Relaxed structures: Y10PN

In Y10PN, every Y atom was replaced by In, La or Lu. Each began in the structure of Y10PN, and the atoms and the lattice relaxed within its symmetry.

In10PN (P2/m), relaxed in r2SCAN (doubtful: the cells may differ in a second way, such as a distortion that only some of them made, so their differences needn't come from the stated change):
{"group": "P2/m", "cell": {"a": 6.377, "b": 3.695, "c": 12.309, "beta": 99.12}, "sites": [["In", "1a", 0, 0, 0], ["In", "1e", 0.5, 0.5, 0], ["In", "2m", 0.1692, 0, 0.383], ["In", "2m", 0.2698, 0, 0.8092], ["In", "2n", 0.2189, 0.5, 0.1871], ["In", "2n", 0.3932, 0.5, 0.6147], ["N", "1g", 0.5, 0, 0.5], ["P", "1f", 0, 0.5, 0.5]]}

In10PN (P2/m), relaxed in HSE06 (doubtful: the cells may differ in a second way, such as a distortion that only some of them made, so their differences needn't come from the stated change):
{"group": "P2/m", "cell": {"a": 6.32, "b": 3.676, "c": 12.577, "beta": 98.16}, "sites": [["In", "1a", 0, 0, 0], ["In", "1e", 0.5, 0.5, 0], ["In", "2m", 0.1718, 0, 0.3847], ["In", "2m", 0.2781, 0, 0.8076], ["In", "2n", 0.2197, 0.5, 0.1889], ["In", "2n", 0.3899, 0.5, 0.6115], ["N", "1g", 0.5, 0, 0.5], ["P", "1f", 0, 0.5, 0.5]]}

La10PN (P2/m), relaxed in r2SCAN:
{"group": "P2/m", "cell": {"a": 6.719, "b": 3.826, "c": 16.259, "beta": 97.77}, "sites": [["La", "1a", 0, 0, 0], ["La", "1e", 0.5, 0.5, 0], ["La", "2m", 0.2318, 0, 0.5995], ["La", "2m", 0.3874, 0, 0.1823], ["La", "2n", 0.1128, 0.5, 0.8169], ["La", "2n", 0.3282, 0.5, 0.4079], ["N", "1g", 0.5, 0, 0.5], ["P", "1f", 0, 0.5, 0.5]]}

La10PN (P2/m), relaxed in HSE06:
{"group": "P2/m", "cell": {"a": 6.747, "b": 3.843, "c": 16.398, "beta": 97.26}, "sites": [["La", "1a", 0, 0, 0], ["La", "1e", 0.5, 0.5, 0], ["La", "2m", 0.2268, 0, 0.5973], ["La", "2m", 0.3853, 0, 0.1843], ["La", "2n", 0.1164, 0.5, 0.8152], ["La", "2n", 0.33, 0.5, 0.4099], ["N", "1g", 0.5, 0, 0.5], ["P", "1f", 0, 0.5, 0.5]]}

Lu10PN (P2/m), relaxed in r2SCAN:
{"group": "P2/m", "cell": {"a": 6.172, "b": 3.499, "c": 14.53, "beta": 98.67}, "sites": [["Lu", "1a", 0, 0, 0], ["Lu", "1e", 0.5, 0.5, 0], ["Lu", "2m", 0.2323, 0, 0.604], ["Lu", "2m", 0.3953, 0, 0.1917], ["Lu", "2n", 0.1015, 0.5, 0.8048], ["Lu", "2n", 0.3231, 0.5, 0.4047], ["N", "1g", 0.5, 0, 0.5], ["P", "1f", 0, 0.5, 0.5]]}

Lu10PN (P2/m), relaxed in HSE06:
{"group": "P2/m", "cell": {"a": 6.238, "b": 3.538, "c": 14.726, "beta": 98.78}, "sites": [["Lu", "1a", 0, 0, 0], ["Lu", "1e", 0.5, 0.5, 0], ["Lu", "2m", 0.2323, 0, 0.6024], ["Lu", "2m", 0.3941, 0, 0.1923], ["Lu", "2n", 0.102, 0.5, 0.804], ["Lu", "2n", 0.3226, 0.5, 0.4058], ["N", "1g", 0.5, 0, 0.5], ["P", "1f", 0, 0.5, 0.5]]}

In10PN (P2/m), held on the lattice of Y10PN, relaxed in PBEsol:
{"group": "P2/m", "cell": {"a": 6.288, "b": 3.574, "c": 14.924, "beta": 98.3}, "sites": [["In", "1a", 0, 0, 0], ["In", "1e", 0.5, 0.5, 0], ["In", "2m", 0.2412, 0, 0.6058], ["In", "2m", 0.2896, 0, 0.2124], ["In", "2n", 0.2141, 0.5, 0.8015], ["In", "2n", 0.3269, 0.5, 0.4057], ["N", "1g", 0.5, 0, 0.5], ["P", "1f", 0, 0.5, 0.5]]}

In10PN (P2/m), held on the lattice of Y10PN, relaxed in HSE06:
{"group": "P2/m", "cell": {"a": 6.414, "b": 3.646, "c": 15.217, "beta": 98.49}, "sites": [["In", "1a", 0, 0, 0], ["In", "1e", 0.5, 0.5, 0], ["In", "2m", 0.2416, 0, 0.6012], ["In", "2m", 0.2876, 0, 0.2176], ["In", "2n", 0.2237, 0.5, 0.7989], ["In", "2n", 0.3264, 0.5, 0.408], ["N", "1g", 0.5, 0, 0.5], ["P", "1f", 0, 0.5, 0.5]]}
